Relaxed point defects in KCuZrTe3 (Cmcm)

Each is one defect in a periodic cell, named by the atoms that it adds and removes. Nearby atoms may have rearranged, and its site needn't be the most stable one. Unless it was free, the lattice is the bulk crystal's, which may come from another functional.

One Te vacancy (Cu8K8Te23Zr8, charge +2), loosely relaxed in r2SCAN+rVV10:
47
Lattice="6.1715 7.7349 0 4.1143 0 10.8858 10.2858 -7.7349 0" pbc="T T T"
Zr 12.731 0.313 0.014
Zr 4.045 -0.064 0.182
Zr 6.276 7.7 0.186
Te 6.218 -2.021 0.5
Te 14.352 -1.98 0.522
Te 8.224 5.64 0.547
K 12.354 -3.836 2.626
Cu 2.031 -0.555 2.59
Cu 6.073 -0.592 2.601
Cu 14.453 -0.554 2.631
K 8.274 -3.794 2.667
Te 8.137 1.007 2.664
Te 12.441 1.081 2.725
K 6.161 3.843 2.697
K 10.292 3.806 2.669
Te 10.308 -6.676 2.8
Te 4.069 1.042 2.767
Cu 10.276 0.284 3.777
Te 6.13 -2.046 4.787
Te 10.342 -2.044 4.817
Te 14.46 -2.026 4.808
Te 8.227 5.754 4.794
Zr 8.105 -0.166 5.592
Zr 4.045 -0.067 5.614
Zr 12.398 -0.118 5.611
Zr 16.406 -0.052 5.606
Te 6.196 1.929 5.917
Te 12.343 -5.761 5.999
Te 10.308 1.899 5.954
Te 14.413 1.985 5.96
K 14.487 -3.865 7.912
K 8.184 3.905 7.901
Cu 6.148 0.498 8.034
Cu 14.375 0.495 8.008
K 10.244 -3.917 8.132
Cu 10.301 0.442 8.056
Cu 18.514 0.532 8.107
K 12.357 3.807 8.074
Te 8.194 -1.113 8.241
Te 12.366 -1.14 8.298
Te 16.451 -1.047 8.326
Te 10.28 6.641 8.253
Te 10.078 2.067 10.137
Te 12.578 -5.605 10.209
Te 6.191 1.925 10.234
Te 14.409 1.764 10.323
Zr 11.991 0.264 10.835

One K vacancy (Cu8K7Te24Zr8, charge -1), loosely relaxed in r2SCAN+rVV10:
47
Lattice="6.1715 7.7349 0 4.1143 0 10.8858 10.2858 -7.7349 0" pbc="T T T"
Zr 12.258 -0.008 0.036
Zr 16.421 -0.031 0.01
Te 6.161 -1.975 0.638
Te 10.297 -2.019 0.594
Te 14.444 -2.009 0.6
Te 8.301 5.751 0.622
Te 10.236 -6.66 2.723
K 8.142 -3.867 2.701
K 12.353 -3.868 2.719
Cu 10.264 -0.577 2.739
Cu 2.043 -0.472 2.723
Cu 14.305 -0.507 2.712
Te 4.131 1.101 2.699
Te 8.293 1.117 2.697
Te 12.259 1.093 2.723
K 6.298 3.884 2.724
Cu 6.236 -0.47 2.763
Te 6.171 -2.002 4.828
Te 14.441 -2.004 4.832
Te 8.307 5.746 4.813
Te 10.306 -2.034 4.862
Zr 8.126 -0.013 5.336
Zr 4.031 0.014 5.381
Zr 12.252 -0.013 5.42
Zr 16.406 -0.026 5.457
Te 12.368 -5.729 6.015
Te 10.329 1.949 6.037
Te 6.217 1.986 6.029
Te 14.434 1.965 6.026
K 14.42 -3.902 8.147
Te 8.228 -1.059 8.139
Cu 18.497 0.526 8.13
K 8.279 3.851 8.127
K 12.372 3.859 8.149
Te 10.292 6.686 8.148
K 10.292 -3.895 8.205
Te 12.346 -1.104 8.153
Te 16.468 -1.093 8.165
Cu 6.178 0.544 8.199
Cu 10.318 0.516 8.196
Cu 14.405 0.501 8.158
Te 12.383 -5.766 10.292
Te 6.213 2.029 10.306
Te 10.341 2.016 10.298
Te 14.436 1.965 10.288
Zr 8.153 0.004 10.821
Zr 12.241 -0.025 10.868

One Cu vacancy (Cu7K8Te24Zr8, charge -1), relaxed in r2SCAN+rVV10:
47
Lattice="6.1715 7.7349 0 4.1143 0 10.8858 10.2858 -7.7349 0" pbc="T T T"
Zr 8.176 -0.015 0.025
Zr 16.373 0.018 0.016
Zr 12.252 -0.02 0.073
Te 6.181 -1.993 0.596
Te 10.316 -1.964 0.615
Te 14.446 -2.009 0.581
Te 8.253 5.746 0.588
Te 10.277 -6.668 2.727
K 8.237 -3.873 2.696
K 12.35 -3.823 2.717
Cu 2.056 -0.519 2.72
Cu 6.185 -0.52 2.744
Cu 14.363 -0.509 2.69
Te 8.262 1.021 2.722
Te 12.292 1.039 2.73
Te 4.108 1.072 2.717
K 6.228 3.823 2.721
K 10.304 3.849 2.699
Te 10.296 -1.975 4.827
Te 14.453 -1.992 4.833
Te 8.259 5.735 4.847
Te 6.183 -2.013 4.863
Zr 4.02 0.002 5.438
Zr 8.147 -0.012 5.39
Zr 12.23 -0.041 5.436
Zr 16.366 0.01 5.49
Te 12.379 -5.72 6.017
Te 6.199 1.991 6.03
Te 10.312 1.986 6.046
Te 14.419 1.999 6.009
K 10.309 -3.846 8.098
Cu 14.414 0.518 8.122
Cu 18.525 0.531 8.125
K 14.433 -3.845 8.214
Te 8.224 -1.061 8.156
Te 12.344 -1.069 8.174
Te 16.47 -1.067 8.171
Cu 6.167 0.536 8.175
Cu 10.289 0.532 8.19
K 8.255 3.85 8.153
K 12.364 3.853 8.167
Te 10.287 6.67 8.166
Te 12.37 -5.741 10.276
Te 6.213 2.006 10.306
Te 10.33 2.003 10.316
Te 14.455 1.988 10.266
Zr 8.158 -0.003 10.864

One Zr vacancy (Cu8K8Te24Zr7, charge -4), loosely relaxed in r2SCAN+rVV10:
47
Lattice="6.1715 7.7349 0 4.1143 0 10.8858 10.2858 -7.7349 0" pbc="T T T"
Zr 8.248 0 0.005
Zr 3.915 0.014 0.127
Te 6.173 -1.963 0.583
Te 10.272 -1.96 0.602
Te 14.268 -2.04 0.624
Te 8.309 5.686 0.617
Te 10.278 -6.77 2.599
K 8.229 -3.903 2.64
K 6.153 3.944 2.583
K 12.279 -3.958 2.656
Cu 2.109 -0.563 2.74
Cu 6.254 -0.53 2.719
Te 12.35 1.053 2.714
K 10.321 3.909 2.701
Cu 14.38 -0.579 2.783
Cu 10.276 -0.515 2.759
Te 4.156 1.06 2.79
Te 8.25 1.099 2.755
Te 6.153 -1.98 4.866
Te 10.227 -2.011 4.859
Te 14.344 -2.042 4.884
Te 8.198 5.726 4.887
Zr 16.513 0.027 5.178
Zr 12.418 -0.005 5.388
Zr 8.279 -0.002 5.513
Zr 4.163 -0.016 5.683
Te 12.274 -5.725 6
Te 6.158 2.041 6.009
Te 10.258 2.016 6.029
Te 14.344 1.996 6.027
Te 12.372 -1.099 8.144
Te 16.439 -1.057 8.077
Cu 10.354 0.517 8.114
Cu 18.505 0.548 8.137
Cu 6.244 0.574 8.117
K 10.241 -3.893 8.192
Te 8.26 -1.056 8.179
Cu 14.368 0.539 8.183
K 12.304 3.913 8.244
K 14.403 -3.952 8.286
K 8.269 3.953 8.259
Te 10.319 6.77 8.276
Te 12.254 -5.695 10.255
Te 10.286 1.935 10.287
Te 6.277 2.043 10.267
Te 14.387 1.986 10.31
Zr 16.63 -0.014 10.75

One interstitial K atom (Cu8K9Te24Zr8, charge +1), relaxed in r2SCAN+rVV10:
49
Lattice="6.1715 7.7349 0 4.1143 0 10.8858 10.2858 -7.7349 0" pbc="T T T"
Te 10.259 -1.991 0.606
Te 14.392 -1.99 0.57
Te 8.061 5.972 0.622
Te 6.103 -1.91 0.677
K 10.055 3.582 1.179
Te 10.199 -6.639 2.639
Te 12.279 1.102 2.622
K 12.283 -3.865 2.728
K 8.172 -3.818 2.693
Cu 14.302 -0.533 2.734
Te 4.108 1.146 2.658
Te 8.228 1.113 2.667
Cu 6.152 -0.467 2.848
Cu 10.254 -0.507 2.762
K 6.162 3.916 2.759
Cu 2.051 -0.395 2.856
K 10.349 3.593 4.01
Te 10.217 -2.018 4.824
Te 14.378 -2.047 4.811
Te 8.174 5.818 4.881
Te 6.193 -1.902 4.96
Zr 12.372 -0.084 5.289
Zr 8.242 0.043 5.322
Zr 4.088 0.122 5.292
Zr 16.411 0.072 5.295
Te 14.274 2.005 5.892
Te 12.275 -5.735 6.048
Te 6.179 2.005 6.059
Te 10.307 1.69 6.424
Cu 14.337 0.171 7.643
K 10.177 -3.916 8.022
Te 12.281 -1.284 8.098
Te 16.508 -1.155 8.056
Te 10.253 6.738 8.088
K 14.386 -3.919 8.158
Te 8.152 -1.109 8.157
K 8.247 3.836 8.212
K 12.258 3.877 8.204
Cu 6.173 0.568 8.267
Cu 18.459 0.564 8.252
Cu 10.293 0.267 8.574
Te 14.369 1.642 9.759
Te 12.201 -5.653 10.305
Te 6.135 2.085 10.326
Te 10.296 2.011 10.413
Zr 14.306 -7.6 10.674
Zr 8.178 0.054 10.749
Zr 12.33 -0.101 10.758
Zr 16.502 -0.111 10.766

One interstitial Cu atom (Cu9K8Te24Zr8, charge +1), relaxed in r2SCAN+rVV10:
49
Lattice="6.1715 7.7349 0 4.1143 0 10.8858 10.2858 -7.7349 0" pbc="T T T"
Zr 16.408 -0.005 0.032
Zr 3.987 0.019 0.105
Te 14.414 -1.988 0.538
Te 6.119 -2.058 0.552
Te 8.229 5.723 0.588
Te 10.313 -1.825 0.668
Cu 10.213 0.825 1.324
Cu 6.076 -0.561 2.618
Te 10.249 -6.626 2.71
K 8.254 -3.786 2.72
K 12.341 -3.83 2.67
Cu 14.44 -0.565 2.68
Cu 2.009 -0.505 2.681
Te 12.379 1.075 2.75
K 6.164 3.888 2.688
Te 4.073 1.087 2.753
Te 8.131 1.058 2.776
K 10.282 3.9 2.778
Cu 10.322 -0.652 3.133
Te 6.185 -1.973 4.824
Te 14.42 -2.023 4.828
Te 8.24 5.759 4.822
Te 10.309 -2.159 5.049
Zr 16.351 -0.006 5.381
Zr 12.244 -0.065 5.466
Zr 4.03 -0.009 5.51
Zr 8.167 -0.045 5.586
Te 12.349 -5.757 6.03
Te 6.201 1.979 5.993
Te 10.304 1.963 6.003
Te 14.399 1.962 6.018
K 12.31 3.895 8.046
K 10.34 -3.87 8.127
K 14.435 -3.887 8.11
Te 16.479 -1.101 8.117
Cu 6.162 0.524 8.109
Cu 10.302 0.508 8.128
Cu 14.429 0.467 8.107
K 8.243 3.837 8.099
Te 8.207 -1.079 8.229
Te 12.356 -1.103 8.188
Cu 18.495 0.556 8.192
Te 10.266 6.675 8.182
Te 14.443 2.097 10.095
Te 12.418 -5.681 10.302
Te 6.193 1.999 10.262
Te 10.278 2.014 10.261
Zr 16.513 0.064 10.696
Zr 12.078 -0.043 10.819

One interstitial Zr atom (Cu8K8Te24Zr9, charge +4), relaxed in r2SCAN+rVV10:
49
Lattice="6.1715 7.7349 0 4.1143 0 10.8858 10.2858 -7.7349 0" pbc="T T T"
Zr 3.964 -0.069 0.102
Te 6.072 -2.089 0.507
Te 14.302 -2.014 0.487
Te 10.209 -1.864 0.493
Te 8.122 5.656 0.523
K 12.31 -4.033 2.426
Zr 10.191 0.081 2.445
Cu 5.9 -0.684 2.616
Cu 14.705 -0.66 2.595
Cu 1.928 -0.577 2.606
Te 10.272 -6.615 2.67
K 8.3 -3.651 2.71
Te 3.987 1.007 2.714
Te 7.732 1.214 2.688
Te 12.647 1.326 2.669
K 5.963 4 2.692
K 10.185 3.981 2.748
Cu 12.479 -1.133 3.376
Te 10.34 -1.793 4.636
Te 6.144 -1.987 4.834
Te 8.153 5.755 4.808
Te 14.358 -1.937 4.9
Zr 16.533 0.054 5.348
Zr 4.05 -0.029 5.523
Zr 8.044 0.048 5.564
Zr 12.439 0.262 5.712
Te 6.065 2.038 5.944
Te 10.213 2.04 5.872
Te 12.33 -5.687 6.003
Te 14.47 2.104 6.121
Cu 6.094 0.506 7.988
Cu 10.254 0.561 8
K 8.141 3.879 8.031
K 14.388 -3.864 8.149
Te 8.186 -1.07 8.128
Te 12.283 -1.093 8.146
Te 16.394 -1.034 8.075
Cu 18.449 0.566 8.116
K 12.278 3.856 8.163
Te 10.216 6.644 8.156
K 10.229 -3.894 8.279
Cu 14.306 0.581 8.269
Te 12.378 -5.692 10.248
Te 6.129 1.921 10.178
Te 10.079 2.013 10.182
Te 14.283 1.869 10.528
Zr 16.599 0.067 10.623
Zr 11.953 0.044 10.74
Zr 10.28 7.702 10.882

Te in place of one K atom (Cu8K7Te25Zr8, charge -1), relaxed in r2SCAN+rVV10:
48
Lattice="6.1715 7.7349 0 4.1143 0 10.8858 10.2858 -7.7349 0" pbc="T T T"
Zr 16.392 0.064 0.072
Zr 4.058 0.09 0.17
Te 10.258 -2.037 0.577
Te 14.425 -1.967 0.573
Te 6.148 -1.905 0.645
Te 8.243 5.859 0.557
K 6.284 3.888 2.635
Te 10.233 -6.567 2.746
K 12.317 -3.752 2.676
Cu 5.735 -0.56 2.728
Cu 1.984 -0.444 2.686
Te 8.299 0.903 2.708
Te 12.364 0.969 2.671
Te 9.658 3.31 2.653
K 8.036 -3.845 2.765
Cu 10.418 -0.697 2.806
Cu 14.472 -0.575 2.771
Te 4.01 1.241 2.782
Te 6.195 -1.869 4.84
Te 8.327 5.826 4.826
Te 10.279 -2.106 4.94
Te 14.48 -2.078 4.86
Zr 12.357 -0.097 5.259
Zr 16.511 -0.047 5.383
Zr 4.129 0.067 5.564
Zr 8.32 0.003 5.659
Te 10.365 1.97 5.922
Te 6.243 2.055 5.978
Te 12.329 -5.7 6.084
Te 14.388 1.848 6.155
Te 12.359 -1.15 8.087
Te 16.534 -1.118 8.133
Cu 10.348 0.519 8.053
Cu 6.204 0.583 8.07
K 8.303 3.834 8.108
K 12.375 3.855 8.068
K 10.246 -3.917 8.215
K 14.431 -3.892 8.186
Cu 18.576 0.533 8.179
Te 10.341 6.689 8.206
Te 8.244 -1.043 8.268
Cu 14.453 0.419 8.386
Te 10.341 2.007 10.217
Te 12.309 -5.724 10.299
Te 6.186 2.043 10.25
Te 14.399 2.001 10.42
Zr 12.319 -0.011 10.643
Zr 16.331 -0.052 10.789

Te in place of one K atom (Cu8K7Te25Zr8, charge -3), relaxed in r2SCAN+rVV10:
48
Lattice="6.1715 7.7349 0 4.1143 0 10.8858 10.2858 -7.7349 0" pbc="T T T"
Zr 8.166 -0.053 0.045
Zr 12.253 -0.052 0.016
Zr 16.47 -0.013 0.093
Te 14.454 -2.041 0.548
Te 10.234 -2.091 0.591
Te 6.025 -1.951 0.559
Te 8.326 5.859 0.636
K 7.894 -3.886 2.712
K 12.364 -3.811 2.705
Cu 14.504 -0.624 2.692
Cu 6.207 -0.484 2.662
Te 12.335 0.868 2.736
Te 8.297 1.057 2.713
Te 4.162 1.178 2.714
Te 10.341 3.64 2.739
K 6.413 3.909 2.696
Te 10.228 -6.568 2.753
Cu 10.244 -0.677 2.755
Cu 2.033 -0.38 2.754
Te 6.001 -1.926 4.802
Te 8.312 5.823 4.846
Te 10.196 -2.128 4.879
Te 14.436 -2.038 4.865
Zr 12.27 -0.093 5.448
Zr 8.199 -0.047 5.388
Zr 16.534 -0.049 5.419
Zr 4.159 0.107 5.496
Te 10.259 1.984 5.883
Te 6.209 2.08 6.007
Te 12.284 -5.673 6.057
Te 14.334 1.843 6.166
Cu 10.294 0.503 8.011
Cu 18.505 0.525 8.128
Cu 6.2 0.593 8.115
K 8.275 3.846 8.112
K 12.343 3.85 8.084
K 10.204 -3.954 8.242
K 14.376 -3.889 8.154
Te 12.278 -1.161 8.186
Te 8.206 -1.054 8.156
Te 16.48 -1.114 8.17
Te 10.319 6.715 8.184
Cu 14.367 0.403 8.414
Te 10.351 2.024 10.177
Te 12.316 -5.782 10.307
Te 6.148 2.06 10.26
Te 14.394 1.983 10.448
Zr 8.238 0.113 10.861

Te in place of one K atom (Cu8K7Te25Zr8, charge -2, atomic moments summing to 0.6 μB), loosely relaxed in r2SCAN+rVV10:
48
Lattice="6.1715 7.7349 0 4.1143 0 10.8858 10.2858 -7.7349 0" pbc="T T T"
Zr 4.193 0.068 0.035
Zr 8.198 -0.058 0.088
Zr 0.052 0.005 0.083
Te 6.034 -1.999 0.544
Te 10.232 -2.068 0.596
Te 14.398 -1.975 0.578
Te 8.273 5.793 0.611
Te 10.251 -6.566 2.748
K 7.984 -3.832 2.729
K 12.346 -3.817 2.705
Cu 6.138 -0.536 2.661
Cu 14.495 -0.542 2.705
Cu 2.026 -0.426 2.691
Te 8.237 1.025 2.733
Te 12.281 0.989 2.739
Te 4.136 1.141 2.732
Te 10.575 3.558 2.714
K 6.331 3.887 2.691
Cu 10.24 -0.624 2.75
Te 14.403 -1.982 4.838
Te 6.051 -1.943 4.835
Te 8.302 5.791 4.795
Te 10.216 -2.088 4.875
Zr 16.542 -0.039 5.416
Zr 12.275 -0.065 5.511
Zr 8.225 -0.032 5.463
Zr 4.189 0.056 5.5
Te 10.251 2.007 5.902
Te 12.292 -5.698 6.038
Te 6.193 2.074 6.014
Te 14.355 1.871 6.136
Cu 10.273 0.494 8
Te 16.468 -1.117 8.149
Cu 18.492 0.531 8.131
Cu 6.181 0.561 8.103
K 8.262 3.838 8.118
K 12.336 3.859 8.123
K 10.216 -3.93 8.187
K 14.369 -3.909 8.175
Te 8.211 -1.063 8.18
Te 12.288 -1.143 8.201
Te 10.291 6.703 8.201
Cu 14.372 0.419 8.358
Te 10.335 2.002 10.184
Te 12.302 -5.782 10.303
Te 6.149 2.019 10.264
Te 14.346 1.983 10.404
Zr 16.379 -0.015 10.846

Te in place of one Cu atom (Cu7K8Te25Zr8, charge +3), relaxed in r2SCAN+rVV10:
48
Lattice="6.1715 7.7349 0 4.1143 0 10.8858 10.2858 -7.7349 0" pbc="T T T"
Zr 4.004 -0.05 0.138
Te 6.1 -2.063 0.532
Te 10.295 -1.866 0.523
Te 14.407 -1.989 0.553
Te 8.214 5.667 0.581
Te 10.4 -6.603 2.698
K 12.362 -3.765 2.714
K 8.285 -3.646 2.748
Cu 5.705 -0.76 2.69
Cu 2.056 -0.604 2.711
Te 10.318 -0.131 2.743
Te 7.641 1.005 2.71
Te 3.996 1.114 2.739
Te 12.939 1.089 2.739
K 10.282 3.698 2.72
K 6.095 3.964 2.672
Cu 14.828 -0.711 2.76
Te 8.239 5.663 4.832
Te 6.111 -2.049 4.881
Te 14.438 -2.023 4.925
Te 10.329 -1.9 4.933
Zr 16.566 -0.056 5.292
Zr 4.066 -0.047 5.488
Zr 12.636 0.13 5.594
Zr 8.011 0.018 5.654
Te 10.276 1.888 5.873
Te 6.08 2.03 5.996
Te 12.329 -5.775 6.085
Te 14.554 2.058 6.125
Cu 10.287 0.49 8.043
K 8.203 3.852 8.042
K 14.43 -3.868 8.104
Te 16.493 -1.047 8.138
Cu 6.145 0.513 8.073
K 12.319 3.787 8.129
Te 8.199 -1.111 8.192
Te 12.356 -1.103 8.17
Te 10.296 6.616 8.168
K 10.282 -3.919 8.348
Cu 14.394 0.545 8.261
Cu 18.581 0.534 8.258
Te 6.184 1.955 10.233
Te 10.149 2.012 10.177
Te 12.476 -5.659 10.321
Te 14.374 1.901 10.46
Zr 16.672 0.104 10.669
Zr 4.16 -0.047 10.842
Zr 12.041 0.085 10.773

K in place of one Te atom (Cu8K9Te23Zr8, charge +3), loosely relaxed in r2SCAN+rVV10:
48
Lattice="6.1715 7.7349 0 4.1143 0 10.8858 10.2858 -7.7349 0" pbc="T T T"
Zr 4.034 -0.086 0.182
Zr 6.275 7.691 0.173
K 10.409 -2.408 0.256
Te 6.263 -2.031 0.504
Te 14.28 -1.939 0.527
Te 8.203 5.638 0.55
Cu 2.015 -0.555 2.593
Cu 6.098 -0.63 2.618
Cu 14.476 -0.491 2.605
Te 8.132 0.988 2.657
Te 12.383 1.047 2.708
K 6.167 3.827 2.691
K 10.257 3.805 2.676
Te 10.324 -6.634 2.785
Te 4.098 0.983 2.773
K 12.533 -3.971 2.889
K 8.139 -3.919 2.9
Cu 10.245 0.28 3.8
Te 6.092 -2.063 4.821
Te 10.349 -2.073 4.765
Te 14.487 -1.975 4.778
Te 8.213 5.76 4.8
Zr 8.104 -0.211 5.603
Zr 4.04 -0.071 5.62
Zr 12.386 -0.119 5.612
Zr 16.413 -0.022 5.571
Te 6.223 1.895 5.891
Te 12.338 -5.756 5.995
Te 10.296 1.875 5.967
Te 14.387 1.985 5.971
K 14.518 -3.85 7.682
K 8.171 3.925 7.867
Cu 6.149 0.505 8.041
Cu 14.375 0.481 7.995
K 10.23 -3.921 8.123
Cu 10.265 0.404 8.057
Cu 18.569 0.583 8.129
K 12.33 3.79 8.088
Te 8.169 -1.143 8.257
Te 12.365 -1.149 8.314
Te 16.485 -0.997 8.345
Te 10.277 6.653 8.268
Te 10 2.087 10.106
Te 12.669 -5.491 10.184
Te 6.188 1.942 10.238
Te 14.398 1.722 10.335
Zr 11.921 0.324 10.828
Zr 16.919 0.45 10.878

K in place of one Te atom (Cu8K9Te23Zr8, charge +2, atomic moments summing to 0.6 μB), loosely relaxed in r2SCAN+rVV10:
48
Lattice="6.1715 7.7349 0 4.1143 0 10.8858 10.2858 -7.7349 0" pbc="T T T"
Zr 0.167 -0.005 0.113
Zr 3.917 -0.046 0.121
K 10.425 -2.387 0.24
Te 6.19 -2.059 0.528
Te 14.33 -1.956 0.554
Te 8.188 5.602 0.59
Cu 2.018 -0.558 2.614
Cu 6.115 -0.642 2.639
Cu 14.476 -0.489 2.632
Te 8.122 0.994 2.658
Te 12.386 1.052 2.711
K 6.164 3.829 2.686
K 10.258 3.806 2.66
Te 10.323 -6.622 2.777
Te 4.104 0.984 2.758
K 12.543 -3.978 2.881
K 8.131 -3.913 2.873
Cu 10.238 0.299 3.795
Te 10.355 -2.064 4.747
Te 6.102 -2.077 4.837
Te 14.495 -1.985 4.791
Te 8.226 5.748 4.809
Zr 16.405 -0.008 5.529
Zr 8.087 -0.195 5.577
Zr 4.024 -0.056 5.572
Zr 12.383 -0.11 5.595
Te 6.231 1.907 5.906
Te 12.346 -5.742 6.005
Te 10.314 1.888 5.975
Te 14.397 2.002 5.979
K 14.522 -3.844 7.701
K 8.189 3.934 7.89
Cu 14.373 0.47 7.978
Cu 10.253 0.406 8.057
Cu 6.15 0.526 8.064
Cu 18.578 0.586 8.132
K 10.222 -3.934 8.177
Te 8.157 -1.142 8.229
K 12.353 3.765 8.18
Te 10.288 6.658 8.236
Te 12.353 -1.155 8.293
Te 16.497 -0.994 8.323
Te 10.002 2.077 10.115
Te 12.675 -5.482 10.191
Te 6.179 2.034 10.22
Te 14.395 1.622 10.354
Zr 11.859 0.252 10.842
Zr 16.977 0.404 10.881

K in place of one Zr atom (Cu8K9Te24Zr7, charge -3), relaxed in r2SCAN+rVV10:
48
Lattice="6.1715 7.7349 0 4.1143 0 10.8858 10.2858 -7.7349 0" pbc="T T T"
Zr 3.997 0.025 0.004
Zr 8.24 0.003 0.014
Te 10.227 -1.988 0.595
Te 6.184 -1.947 0.572
Te 14.15 -2.136 0.712
Te 8.466 5.626 0.702
K 8.202 -3.888 2.612
K 6.165 3.962 2.612
Cu 6.236 -0.472 2.686
Cu 10.268 -0.512 2.71
Te 4.154 1.126 2.693
Te 8.26 1.134 2.728
K 12.245 -3.944 2.793
Cu 14.37 -0.583 2.814
Cu 2.113 -0.486 2.779
Te 12.355 1.043 2.759
K 10.379 3.852 2.791
Te 10.245 -6.666 2.882
Te 6.185 -1.954 4.793
Te 10.218 -1.988 4.834
Te 14.35 -2.059 4.924
Te 8.186 5.724 4.852
Zr 4.184 0.027 5.432
Zr 16.546 -0.016 5.431
Zr 8.288 0.032 5.452
Zr 12.434 -0.04 5.455
Te 12.312 -5.727 6.048
Te 10.275 2.006 6.043
Te 6.147 2.054 5.967
Te 14.311 1.985 6.069
Te 10.342 6.657 7.982
K 10.186 -3.852 8.089
Te 8.242 -1.058 8.13
Cu 10.336 0.506 8.144
Cu 18.501 0.482 8.116
Cu 6.236 0.572 8.074
K 8.301 3.948 8.125
Te 12.353 -1.119 8.167
Te 16.439 -1.107 8.182
Cu 14.378 0.5 8.177
K 14.38 -3.957 8.268
K 12.331 3.885 8.275
Te 12.088 -5.634 10.192
Te 6.383 2.129 10.177
Te 10.318 1.963 10.278
Te 14.37 1.965 10.304
Zr 16.544 -0.022 10.879
K 10.271 7.72 10.878

Cu in place of one Te atom (Cu9K8Te23Zr8, charge +1), loosely relaxed in r2SCAN+rVV10:
48
Lattice="6.1715 7.7349 0 4.1143 0 10.8858 10.2858 -7.7349 0" pbc="T T T"
Zr 8.094 0.173 0.026
Zr 12.447 0.201 0.034
Zr 4.072 -0.05 0.108
Zr 6.185 7.681 0.103
Cu 10.288 -1.493 0.379
Te 6.239 -2.003 0.575
Te 14.298 -1.99 0.569
Te 8.214 5.671 0.588
K 8.254 -3.832 2.648
K 12.295 -3.84 2.644
Cu 10.276 -0.538 2.608
Cu 2.044 -0.561 2.677
Cu 14.413 -0.556 2.694
Cu 6.111 -0.535 2.68
K 6.138 3.838 2.714
K 10.289 3.831 2.71
Te 10.286 -6.696 2.775
Te 8.219 1.035 2.751
Te 12.348 1.036 2.776
Te 4.075 1.055 2.753
Te 6.164 -2.027 4.82
Te 10.279 -1.998 4.752
Te 14.384 -2.037 4.848
Te 8.202 5.709 4.836
Zr 4.222 -0.068 5.515
Zr 8.324 -0.055 5.53
Zr 12.462 -0.051 5.539
Zr 16.541 -0.064 5.527
Te 12.313 -5.789 6.04
Te 6.168 1.965 5.995
Te 10.28 1.954 6.043
Te 14.384 1.98 6.01
K 14.42 -3.92 8.032
K 10.273 -3.893 8.12
Cu 6.168 0.504 8.109
Cu 10.328 0.479 8.15
Cu 14.377 0.528 8.129
K 12.326 3.848 8.127
K 8.194 3.867 8.084
Te 8.24 -1.094 8.208
Cu 18.473 0.526 8.198
Te 10.282 6.654 8.218
Te 12.387 -1.125 8.286
Te 16.43 -1.08 8.297
Te 12.443 -5.679 10.304
Te 6.163 1.935 10.286
Te 10.183 2.014 10.267
Te 14.39 2.015 10.283

Cu in place of one Te atom (Cu9K8Te23Zr8, charge +3), loosely relaxed in r2SCAN+rVV10:
48
Lattice="6.1715 7.7349 0 4.1143 0 10.8858 10.2858 -7.7349 0" pbc="T T T"
Zr 12.285 0.172 0.187
Te 10.307 -1.958 0.546
Te 6.114 -1.944 0.584
Te 14.389 -1.821 0.603
Te 7.953 6.028 0.836
Cu 16.249 -0.993 2.463
Cu 13.806 -0.454 2.631
Te 4.13 1.096 2.646
K 10.166 4.048 2.634
K 12.362 -3.87 2.743
K 8.298 -3.84 2.664
Cu 10.297 -0.518 2.662
Te 8.249 1.059 2.677
Cu 6.203 -0.525 2.779
Te 12.141 1.334 2.768
K 6.252 3.666 2.945
Cu 2.263 -0.552 3.038
Te 14.669 -1.699 4.612
Te 6.211 -2.039 4.841
Te 10.401 -1.947 4.816
Te 8.284 5.734 5.055
Zr 4.164 0.017 5.242
Zr 8.204 -0.028 5.319
Zr 12.296 0.118 5.527
Zr 16.599 0.091 5.797
Te 14.517 2.051 5.876
Te 12.427 -5.672 5.958
Te 6.236 1.942 6.085
Te 10.26 2.004 6.065
Cu 14.389 0.623 8.031
K 10.281 -3.833 8.115
K 14.47 -3.841 8.106
Te 8.229 -1.075 8.137
Te 12.398 -1.062 8.109
Cu 18.552 0.639 8.147
K 12.347 3.861 8.092
Te 10.331 6.732 8.083
Cu 10.311 0.522 8.192
K 8.224 3.879 8.23
Te 16.471 -0.978 8.288
Cu 6.24 0.59 8.33
Te 14.324 2.052 10.225
Te 12.304 -5.61 10.297
Te 10.293 2.037 10.284
Te 6.129 2.093 10.416
Zr 14.332 -7.563 10.514
Zr 8.299 0.06 10.703
Zr 12.379 -0.002 10.851

Cu in place of one Zr atom (Cu9K8Te24Zr7, charge -3), loosely relaxed in r2SCAN+rVV10:
48
Lattice="6.1715 7.7349 0 4.1143 0 10.8858 10.2858 -7.7349 0" pbc="T T T"
Zr 4.023 0.037 0.148
Te 14.19 -2.091 0.582
Te 10.216 -1.953 0.63
Te 6.184 -1.947 0.631
Te 8.399 5.602 0.61
Te 10.237 -6.897 2.428
K 6.11 3.958 2.578
K 8.213 -3.952 2.697
K 12.211 -3.962 2.713
Cu 2.129 -0.592 2.717
Te 12.308 1.003 2.669
Cu 14.311 -0.656 2.758
Cu 6.187 -0.515 2.776
Cu 10.215 -0.536 2.838
Te 4.123 1.074 2.835
Te 8.209 1.098 2.755
K 10.34 3.869 2.8
Te 14.316 -2.074 4.874
Te 6.125 -1.955 4.936
Te 10.184 -2.03 4.911
Te 8.219 5.737 4.892
Zr 16.477 0.007 5.088
Zr 12.382 -0.027 5.294
Zr 8.277 0.033 5.476
Zr 4.154 0.016 5.709
Te 12.219 -5.736 5.967
Te 14.336 1.944 6.011
Te 10.274 2.017 6.029
Te 6.125 2.057 6.059
Te 16.391 -1.059 8.028
Te 12.331 -1.094 8.126
Cu 18.409 0.592 8.137
K 10.184 -3.869 8.197
Te 8.239 -1.001 8.195
Cu 14.333 0.536 8.248
Cu 6.218 0.629 8.195
Cu 10.334 0.551 8.155
K 12.299 3.942 8.17
K 8.285 3.985 8.183
K 14.345 -3.951 8.333
Te 10.241 6.836 8.373
Te 12.178 -5.686 10.265
Te 10.308 1.987 10.309
Te 14.35 2.008 10.328
Te 6.364 2.184 10.337
Cu 5.23 -0.044 10.621
Zr 16.554 -0.039 10.675
Zr 12.35 0.001 10.797
